Relaxed structures from a DFT study of gaseous InCl(OMe); name: chloro(methoxo)indium

They can include metastable forms and fragments. An ion may have rearranged or come apart. Learned potentials proposed many of the starting structures.

The neutral form of InCl(OMe) (1 C, 1 Cl, 3 H, 1 In and 1 O atoms, doublet), relaxed in ωB97X-D3(BJ):
7
pbc="F F F"
In 1.498 -1.048 -0.574
Cl 1.559 -2.797 -2.131
C -0.608 0.806 0.574
O -0.32 -0.267 -0.296
H -0.359 0.578 1.618
H -0.085 1.727 0.289
H -1.684 1.001 0.521

The cation of InCl(OMe) (1 C, 1 Cl, 3 H, 1 In and 1 O atoms, charge +1, singlet), relaxed in ωB97X-D3(BJ):
7
pbc="F F F"
In 1.064 -1.214 -0.771
Cl 2.829 -2.219 -1.608
C -0.772 0.761 0.508
O -0.563 -0.534 -0.117
H -0.203 0.842 1.435
H -0.517 1.572 -0.176
H -1.838 0.792 0.729

The anion of InCl(OMe) (1 C, 1 Cl, 3 H, 1 In and 1 O atoms, charge -1, singlet), relaxed in ωB97X-D3(BJ):
7
pbc="F F F"
In 1.428 -1.855 -0.14
Cl 0.688 -1.406 2.289
C -0.44 0.669 -0.409
O 0.384 -0.269 -1.02
H -0.512 0.537 0.681
H -1.47 0.626 -0.811
H -0.079 1.699 -0.59
